Relaxed structures from a DFT study of AlMe2(OiPr) adsorbed on TiN(111), with a full layer of O in the places of the next N, and H on one O in three

They can include metastable forms and reference structures, such as a clean host or a free molecule. Learned potentials proposed many of the starting structures, and made any amorphous part.

A slab (AlC5H17N36O25Ti48), relaxed in r2SCAN+rVV10 with the first 48 atoms held:
132
Lattice="10.3475 0 0 -5.1737 8.9612 0 0 0 34" pbc="T T F"
O 1.725 0 5
O 6.898 0 5
O -0.862 1.494 5
O 4.311 1.494 5
O 1.725 2.987 5
O 6.898 2.987 5
O -0.862 4.481 5
O 4.311 4.481 5
O -3.449 5.974 5
O 1.725 5.974 5
O -0.862 7.468 5
O 4.311 7.468 5
Ti 3.449 0 5.95
Ti 8.623 0 5.95
Ti 0.862 1.494 5.95
Ti 6.036 1.494 5.95
Ti -1.725 2.987 5.95
Ti 3.449 2.987 5.95
Ti 0.862 4.481 5.95
Ti 6.036 4.481 5.95
Ti -1.725 5.974 5.95
Ti 3.449 5.974 5.95
Ti -4.311 7.468 5.95
Ti 0.862 7.468 5.95
N 0 0 7.17
N 5.174 0 7.17
N 2.587 1.494 7.17
N 7.761 1.494 7.17
N 0 2.987 7.17
N 5.174 2.987 7.17
N -2.587 4.481 7.17
N 2.587 4.481 7.17
N 0 5.974 7.17
N 5.174 5.974 7.17
N -2.587 7.468 7.17
N 2.587 7.468 7.17
Ti 1.725 0 8.389
Ti 6.898 0 8.389
Ti -0.862 1.494 8.389
Ti 4.311 1.494 8.389
Ti 1.725 2.987 8.389
Ti 6.898 2.987 8.389
Ti -0.862 4.481 8.389
Ti 4.311 4.481 8.389
Ti -3.449 5.974 8.389
Ti 1.725 5.974 8.389
Ti -0.862 7.468 8.389
Ti 4.311 7.468 8.389
N 0.864 1.496 9.616
N 6.035 1.498 9.617
N -1.72 2.984 9.618
N 3.453 2.991 9.615
N 0.858 4.477 9.616
N 6.035 4.479 9.616
N -1.727 5.974 9.613
N 3.446 5.98 9.616
N -4.308 7.468 9.614
N 0.863 7.47 9.616
N -1.724 8.96 9.612
N 3.449 8.957 9.616
Ti -0.001 0 10.84
Ti 5.179 0.004 10.833
Ti 2.595 1.494 10.841
Ti 7.756 1.488 10.849
Ti -2.582 4.472 10.833
Ti 2.586 4.481 10.843
Ti 0 5.976 10.84
Ti 5.167 5.973 10.829
Ti 0.004 2.981 10.851
Ti 5.176 2.99 10.862
Ti -2.58 7.469 10.858
Ti 2.572 7.473 10.857
N -0.858 1.506 12.072
N 4.315 1.496 12.071
N 1.708 2.991 12.072
N 6.887 2.989 12.066
N -0.862 4.479 12.076
N 4.317 4.468 12.07
N -3.445 5.981 12.06
N 1.734 5.98 12.064
N -0.868 7.465 12.059
N 4.312 7.467 12.073
N -3.455 8.953 12.053
N 1.733 8.952 12.072
Ti 3.427 0.026 13.227
Ti 6.077 1.452 13.225
Ti 0.805 7.448 13.217
Ti 8.666 0.069 13.259
Ti 0.909 1.429 13.251
Ti 3.367 2.986 13.253
Ti 8.538 2.985 13.256
Ti 0.894 4.562 13.261
Ti 6.075 4.553 13.254
Ti -1.712 5.948 13.291
Ti 3.499 5.91 13.252
Ti 6.021 7.472 13.295
O 2.592 1.488 14.274
O 7.753 1.484 14.28
O -2.586 4.48 14.271
O 2.584 4.48 14.268
O -0.011 5.979 14.278
O 5.176 5.978 14.27
O -2.588 7.46 14.287
O 5.174 8.956 14.273
O -0.002 2.985 14.385
O 5.175 2.995 14.36
O 2.592 7.46 14.358
O -0.008 8.952 14.429
H 5.17 2.948 15.326
H -0.006 2.982 15.348
H 2.525 7.456 15.324
H -2.106 7.732 15.612
Al -0.029 8.934 16.25
H 1.014 0.051 16.479
O -1.63 8.03 16.486
H 1.378 6.771 16.72
H 4.115 2.348 16.767
H 6.535 6.497 16.753
H 5.882 2.344 17.026
C 4.966 1.743 17.102
C 1.352 7.804 17.086
H 2.366 8.226 17.059
H 2.113 1.178 17.293
C 1.6 0.22 17.385
C -2.581 8.055 17.589
C -3.239 6.692 17.664
H -2.491 5.906 17.777
H 0.917 0.267 18.236
H 4.817 1.606 18.18
H 1.117 7.726 18.155
H 6.424 6.652 18.512
H -1.972 8.235 18.48

A slab (AlC5H17N36O25Ti48), relaxed in rev-vdW-DF2 with the first 48 atoms held:
132
Lattice="10.362 0 0 -5.181 8.9737 0 0 0 34.0476" pbc="T T F"
O 1.727 0 5.007
O 6.908 0 5.007
O -0.863 1.496 5.007
O 4.317 1.496 5.007
O 1.727 2.991 5.007
O 6.908 2.991 5.007
O -0.863 4.487 5.007
O 4.317 4.487 5.007
O -3.454 5.982 5.007
O 1.727 5.982 5.007
O -0.863 7.479 5.007
O 4.317 7.479 5.007
Ti 3.454 0 5.958
Ti 8.635 0 5.958
Ti 0.863 1.496 5.958
Ti 6.045 1.496 5.958
Ti -1.727 2.991 5.958
Ti 3.454 2.991 5.958
Ti 0.863 4.487 5.958
Ti 6.045 4.487 5.958
Ti -1.727 5.982 5.958
Ti 3.454 5.982 5.958
Ti -4.317 7.479 5.958
Ti 0.863 7.479 5.958
N 0 0 7.18
N 5.181 0 7.18
N 2.591 1.496 7.18
N 7.772 1.496 7.18
N 0 2.991 7.18
N 5.181 2.991 7.18
N -2.591 4.487 7.18
N 2.591 4.487 7.18
N 0 5.982 7.18
N 5.181 5.982 7.18
N -2.591 7.479 7.18
N 2.591 7.479 7.18
Ti 1.727 0 8.401
Ti 6.908 0 8.401
Ti -0.863 1.496 8.401
Ti 4.317 1.496 8.401
Ti 1.727 2.991 8.401
Ti 6.908 2.991 8.401
Ti -0.863 4.487 8.401
Ti 4.317 4.487 8.401
Ti -3.454 5.982 8.401
Ti 1.727 5.982 8.401
Ti -0.863 7.479 8.401
Ti 4.317 7.479 8.401
N 0.862 1.5 9.629
N 6.043 1.5 9.629
N -1.723 2.992 9.629
N 3.458 2.993 9.629
N 0.862 4.484 9.628
N 6.043 4.483 9.627
N -1.728 5.987 9.63
N 3.453 5.987 9.63
N -4.312 7.479 9.629
N 0.868 7.478 9.629
N -1.728 8.97 9.627
N 3.452 8.97 9.626
Ti 0.001 -0.001 10.851
Ti 2.591 1.495 10.852
Ti 7.772 1.495 10.851
Ti 0.001 2.995 10.872
Ti 5.182 2.994 10.872
Ti -2.589 4.487 10.854
Ti 2.591 4.486 10.854
Ti 0 5.983 10.855
Ti 5.182 5.982 10.852
Ti -2.589 7.48 10.872
Ti 2.591 7.48 10.872
Ti 0.001 8.972 10.853
N -0.86 1.505 12.08
N 4.321 1.505 12.082
N 1.716 2.993 12.084
N 6.897 2.993 12.082
N -0.857 4.476 12.086
N 4.323 4.476 12.085
N -3.448 5.991 12.083
N 1.731 5.992 12.085
N -0.875 7.479 12.087
N 4.305 7.478 12.082
N -3.446 8.962 12.082
N 1.733 8.962 12.083
Ti 3.496 0.072 13.276
Ti 8.674 0.07 13.268
Ti 0.903 1.429 13.258
Ti 6.083 1.431 13.262
Ti 3.375 2.992 13.275
Ti 8.555 2.992 13.27
Ti 0.903 4.558 13.277
Ti 6.081 4.556 13.275
Ti -1.688 5.912 13.268
Ti 3.494 5.914 13.268
Ti 0.784 7.48 13.273
Ti 5.965 7.479 13.264
O 5.18 0.001 14.303
O 2.586 1.491 14.299
O 7.77 1.493 14.3
O 2.588 4.485 14.299
O 7.768 4.481 14.304
O -0.002 5.98 14.301
O 5.181 5.984 14.3
O 5.18 8.972 14.293
O 0.001 2.986 14.408
O 5.176 2.99 14.39
O -2.593 7.477 14.411
O 2.592 7.477 14.409
H 0.035 2.955 15.381
H 5.24 2.959 15.369
H -2.591 7.466 15.384
H 2.622 7.47 15.383
H 0.904 1.031 16.549
H 8.762 1.117 16.586
H 4.659 7.837 16.576
H 6.777 3.202 16.656
H 5.884 1.659 16.772
C 6.154 2.579 17.321
C 0.361 1.354 17.45
C 9.314 0.771 17.484
H 0.322 2.458 17.475
H 3.125 7.822 17.515
C 4.154 8.219 17.476
H 5.238 3.129 17.587
H 0.925 1.034 18.34
H 4.681 7.842 18.367
O 8.657 1.222 18.667
Al 7.202 2.086 18.909
C 6.724 2.503 20.752
H 6.661 3.591 20.91
H 5.734 2.095 21.012
H 7.454 2.1 21.467

A slab (AlC5H17N36O25Ti48), relaxed in vdW-DF2 with the first 48 atoms held:
132
Lattice="10.6041 0 0 -5.3021 9.1834 0 0 0 34.8432" pbc="T T F"
O 1.768 0 5.124
O 7.069 0 5.124
O -0.883 1.531 5.124
O 4.418 1.531 5.124
O 1.768 3.061 5.124
O 7.069 3.061 5.124
O -0.883 4.592 5.124
O 4.418 4.592 5.124
O -3.535 6.122 5.124
O 1.768 6.122 5.124
O -0.883 7.653 5.124
O 4.418 7.653 5.124
Ti 3.534 0 6.098
Ti 8.837 0 6.098
Ti 0.883 1.531 6.098
Ti 6.186 1.531 6.098
Ti -1.768 3.061 6.098
Ti 3.534 3.061 6.098
Ti 0.883 4.592 6.098
Ti 6.186 4.592 6.098
Ti -1.768 6.122 6.098
Ti 3.534 6.122 6.098
Ti -4.418 7.653 6.098
Ti 0.883 7.653 6.098
N 0 0 7.348
N 5.302 0 7.348
N 2.651 1.531 7.348
N 7.953 1.531 7.348
N 0 3.061 7.348
N 5.302 3.061 7.348
N -2.651 4.592 7.348
N 2.651 4.592 7.348
N 0 6.122 7.348
N 5.302 6.122 7.348
N -2.651 7.653 7.348
N 2.651 7.653 7.348
Ti 1.768 0 8.597
Ti 7.069 0 8.597
Ti -0.883 1.531 8.597
Ti 4.418 1.531 8.597
Ti 1.768 3.061 8.597
Ti 7.069 3.061 8.597
Ti -0.883 4.592 8.597
Ti 4.418 4.592 8.597
Ti -3.535 6.122 8.597
Ti 1.768 6.122 8.597
Ti -0.883 7.653 8.597
Ti 4.418 7.653 8.597
N 3.532 9.179 9.85
N 0.882 1.536 9.852
N 6.184 1.535 9.852
N -1.763 3.062 9.852
N 3.54 3.062 9.852
N 0.881 4.588 9.851
N 6.183 4.588 9.851
N -1.769 6.127 9.853
N 3.533 6.127 9.853
N -4.413 7.654 9.852
N 0.888 7.653 9.852
N -1.769 9.179 9.851
Ti 2.651 1.53 11.097
Ti 7.953 1.53 11.097
Ti 0.001 3.065 11.131
Ti 5.303 3.065 11.132
Ti -2.65 4.591 11.099
Ti 2.651 4.59 11.098
Ti -0.001 6.122 11.099
Ti 5.302 6.122 11.097
Ti -2.649 7.656 11.132
Ti 2.652 7.656 11.131
Ti -5.302 9.182 11.095
Ti 0.001 9.181 11.098
N -0.881 1.538 12.362
N 4.42 1.538 12.364
N 1.757 3.063 12.365
N 7.06 3.062 12.365
N -0.878 4.582 12.368
N 4.423 4.583 12.366
N -3.531 6.129 12.365
N 1.77 6.13 12.366
N -0.894 7.654 12.368
N 4.408 7.652 12.363
N -3.528 9.174 12.364
N 1.772 9.173 12.365
Ti 3.583 0.084 13.589
Ti 8.882 0.082 13.58
Ti 0.93 1.453 13.57
Ti 6.231 1.456 13.574
Ti 3.442 3.063 13.586
Ti 8.743 3.063 13.583
Ti 0.929 4.675 13.589
Ti 6.229 4.674 13.589
Ti -1.722 6.042 13.58
Ti 3.581 6.043 13.579
Ti 0.791 7.656 13.585
Ti 6.093 7.655 13.575
O 5.301 0.001 14.612
O 2.647 1.527 14.609
O 7.953 1.528 14.609
O 2.648 4.591 14.608
O 7.949 4.588 14.613
O -0.002 6.121 14.61
O 5.301 6.124 14.609
O 5.301 9.182 14.602
O 0 3.058 14.722
O 5.295 3.062 14.704
O -2.654 7.652 14.725
O 2.651 7.651 14.722
H 0.024 3.041 15.693
H 5.332 3.036 15.678
H -2.654 7.642 15.695
H 2.668 7.636 15.693
H 4.791 7.959 16.949
H 0.837 1.01 16.966
H 8.926 0.999 16.967
H 6.898 3.145 17.096
H 5.944 1.655 17.169
C 6.266 2.529 17.747
C 0.266 1.314 17.848
H 3.251 7.878 17.843
C 4.258 8.311 17.835
C 9.479 0.662 17.853
H 0.175 2.407 17.855
H 5.383 3.106 18.037
H 0.821 1.028 18.745
H 4.775 7.949 18.728
O 8.775 1.079 19.05
Al 7.309 1.933 19.317
C 6.794 2.24 21.185
H 5.808 1.814 21.399
H 6.722 3.31 21.404
H 7.509 1.801 21.883

A slab (AlC5H17N36O25Ti48), relaxed in rev-vdW-DF2 with the first 48 atoms held:
132
Lattice="10.362 0 0 -5.181 8.9737 0 0 0 34.0476" pbc="T T F"
O 1.727 0 5.007
O 6.908 0 5.007
O -0.863 1.496 5.007
O 4.317 1.496 5.007
O 1.727 2.991 5.007
O 6.908 2.991 5.007
O -0.863 4.487 5.007
O 4.317 4.487 5.007
O -3.454 5.982 5.007
O 1.727 5.982 5.007
O -0.863 7.479 5.007
O 4.317 7.479 5.007
Ti 3.454 0 5.958
Ti 8.635 0 5.958
Ti 0.863 1.496 5.958
Ti 6.045 1.496 5.958
Ti -1.727 2.991 5.958
Ti 3.454 2.991 5.958
Ti 0.863 4.487 5.958
Ti 6.045 4.487 5.958
Ti -1.727 5.982 5.958
Ti 3.454 5.982 5.958
Ti -4.317 7.479 5.958
Ti 0.863 7.479 5.958
N 0 0 7.18
N 5.181 0 7.18
N 2.591 1.496 7.18
N 7.772 1.496 7.18
N 0 2.991 7.18
N 5.181 2.991 7.18
N -2.591 4.487 7.18
N 2.591 4.487 7.18
N 0 5.982 7.18
N 5.181 5.982 7.18
N -2.591 7.479 7.18
N 2.591 7.479 7.18
Ti 1.727 0 8.401
Ti 6.908 0 8.401
Ti -0.863 1.496 8.401
Ti 4.317 1.496 8.401
Ti 1.727 2.991 8.401
Ti 6.908 2.991 8.401
Ti -0.863 4.487 8.401
Ti 4.317 4.487 8.401
Ti -3.454 5.982 8.401
Ti 1.727 5.982 8.401
Ti -0.863 7.479 8.401
Ti 4.317 7.479 8.401
N 3.455 0 9.628
N 0.862 1.502 9.63
N 6.042 1.496 9.628
N -1.726 2.991 9.63
N 3.454 2.994 9.627
N 0.858 4.486 9.63
N 6.043 4.485 9.625
N -1.729 5.986 9.63
N 3.453 5.986 9.629
N -4.311 7.48 9.63
N 0.868 7.479 9.63
N 3.454 8.969 9.627
Ti 5.184 5.986 10.846
Ti 0.003 8.966 10.847
Ti 0.002 0.001 10.857
Ti 2.588 1.494 10.852
Ti 7.768 1.487 10.854
Ti -0.007 2.996 10.866
Ti 5.179 2.99 10.87
Ti -2.588 4.489 10.853
Ti 2.583 4.486 10.85
Ti -0.004 5.99 10.864
Ti -2.579 7.49 10.877
Ti 2.591 7.48 10.875
N -0.855 1.507 12.084
N 4.318 1.5 12.072
N 1.723 2.992 12.09
N 6.903 2.999 12.067
N -0.854 4.476 12.088
N 4.322 4.479 12.075
N -3.454 5.982 12.088
N 1.732 5.991 12.081
N -0.876 7.477 12.087
N 4.304 7.48 12.083
N -3.452 8.962 12.08
N 1.728 8.969 12.088
Ti 3.466 0.06 13.242
Ti 6.081 1.501 13.246
Ti 0.803 7.468 13.243
Ti 8.675 0.073 13.273
Ti 0.92 1.431 13.273
Ti 3.426 3.001 13.302
Ti 8.556 2.987 13.269
Ti 6.053 4.503 13.311
Ti 0.902 4.565 13.28
Ti -1.694 5.911 13.27
Ti 3.496 5.917 13.266
Ti 5.965 7.47 13.269
O 0 -0.001 14.293
O 2.601 1.498 14.301
O 7.764 1.491 14.301
O 5.176 2.989 14.31
O 2.589 4.483 14.297
O 7.766 4.482 14.3
O -0.004 5.989 14.306
O 5.181 5.975 14.297
O -0.001 2.989 14.41
O -2.6 7.473 14.384
O 2.596 7.471 14.383
O 5.177 0.011 14.462
H -0.001 2.982 15.383
H -2.573 7.519 15.361
H 2.567 7.499 15.36
H 5.141 2.452 15.636
Al 5.175 0.039 16.303
O 5.134 1.895 16.529
H 7.127 3.752 16.616
H 4.678 4.545 16.789
H -2.586 8.823 16.791
H 2.587 8.821 16.779
H -1.782 7.231 17.08
H 1.765 7.247 17.088
C -1.663 8.329 17.143
C 1.659 8.347 17.146
H 7.624 2.268 17.474
C 6.973 3.151 17.526
C 5.513 2.743 17.657
C 4.562 3.928 17.695
H 3.518 3.589 17.752
H -1.613 8.541 18.227
H 1.624 8.563 18.229
H 7.27 3.756 18.397
H 5.37 2.11 18.549
H 4.777 4.559 18.569

A slab (AlC5H17N36O25Ti48), relaxed in vdW-DF2 with the first 48 atoms held:
132
Lattice="10.6041 0 0 -5.3021 9.1834 0 0 0 34.8432" pbc="T T F"
O 1.768 0 5.124
O 7.069 0 5.124
O -0.883 1.531 5.124
O 4.418 1.531 5.124
O 1.768 3.061 5.124
O 7.069 3.061 5.124
O -0.883 4.592 5.124
O 4.418 4.592 5.124
O -3.535 6.122 5.124
O 1.768 6.122 5.124
O -0.883 7.653 5.124
O 4.418 7.653 5.124
Ti 3.534 0 6.098
Ti 8.837 0 6.098
Ti 0.883 1.531 6.098
Ti 6.186 1.531 6.098
Ti -1.768 3.061 6.098
Ti 3.534 3.061 6.098
Ti 0.883 4.592 6.098
Ti 6.186 4.592 6.098
Ti -1.768 6.122 6.098
Ti 3.534 6.122 6.098
Ti -4.418 7.653 6.098
Ti 0.883 7.653 6.098
N 0 0 7.348
N 5.302 0 7.348
N 2.651 1.531 7.348
N 7.953 1.531 7.348
N 0 3.061 7.348
N 5.302 3.061 7.348
N -2.651 4.592 7.348
N 2.651 4.592 7.348
N 0 6.122 7.348
N 5.302 6.122 7.348
N -2.651 7.653 7.348
N 2.651 7.653 7.348
Ti 1.768 0 8.597
Ti 7.069 0 8.597
Ti -0.883 1.531 8.597
Ti 4.418 1.531 8.597
Ti 1.768 3.061 8.597
Ti 7.069 3.061 8.597
Ti -0.883 4.592 8.597
Ti 4.418 4.592 8.597
Ti -3.535 6.122 8.597
Ti 1.768 6.122 8.597
Ti -0.883 7.653 8.597
Ti 4.418 7.653 8.597
N 3.536 3.064 9.849
N 6.184 4.588 9.847
N 3.537 0 9.851
N 0.883 1.538 9.854
N 6.183 1.531 9.851
N -1.767 3.06 9.853
N 0.877 4.59 9.854
N -1.77 6.126 9.854
N 3.534 6.125 9.853
N -4.41 7.656 9.853
N 0.89 7.654 9.854
N 3.535 9.178 9.85
Ti 0.001 0.001 11.101
Ti 2.649 1.531 11.099
Ti 7.946 1.518 11.101
Ti -0.013 3.067 11.122
Ti 5.298 3.06 11.132
Ti -2.65 4.596 11.097
Ti 2.641 4.586 11.091
Ti -0.005 6.132 11.115
Ti 5.309 6.127 11.087
Ti -2.633 7.673 11.136
Ti 2.653 7.652 11.137
Ti 0.005 9.173 11.089
N 7.067 3.069 12.346
N -0.874 1.54 12.366
N 4.418 1.53 12.353
N 1.767 3.062 12.372
N -0.873 4.582 12.371
N 4.421 4.585 12.352
N 1.77 6.131 12.363
N 7.069 6.12 12.366
N -0.894 7.654 12.372
N 4.406 7.657 12.362
N -3.531 9.173 12.362
N 1.765 9.18 12.372
Ti 3.558 0.068 13.553
Ti 8.887 0.09 13.589
Ti 0.955 1.456 13.585
Ti 6.224 1.536 13.557
Ti 3.506 3.075 13.632
Ti 8.747 3.057 13.577
Ti 6.193 4.604 13.635
Ti 0.931 4.685 13.595
Ti -1.73 6.037 13.582
Ti 3.586 6.048 13.565
Ti 6.092 7.64 13.575
Ti 0.811 7.651 13.557
O 2.663 1.541 14.613
O 7.949 1.526 14.61
O 5.294 3.065 14.608
O 2.651 4.587 14.608
O 7.942 4.587 14.612
O -0.007 6.127 14.616
O 5.307 6.113 14.606
O -5.299 9.182 14.6
O 0 3.06 14.723
O -2.667 7.644 14.697
O 2.667 7.641 14.695
O 5.299 0.017 14.807
H 0.001 3.051 15.693
H 2.672 7.636 15.666
H -2.678 7.665 15.669
H 5.292 2.5 16.062
Al 5.303 0.057 16.664
O 5.324 1.949 16.917
H 7.439 3.735 16.936
H -2.584 9.122 17.126
H 5.015 4.643 17.225
H 2.583 8.996 17.159
H 1.738 7.451 17.444
H -1.829 7.537 17.463
C 1.654 8.544 17.524
C -1.686 8.626 17.513
H 7.894 2.22 17.739
C 7.3 3.13 17.835
C 5.819 2.799 18.046
C 4.919 4.034 18.129
H 3.873 3.744 18.245
H 1.62 8.749 18.602
H -1.649 8.86 18.585
H 7.668 3.698 18.695
H 5.688 2.167 18.926
H 5.21 4.646 18.985
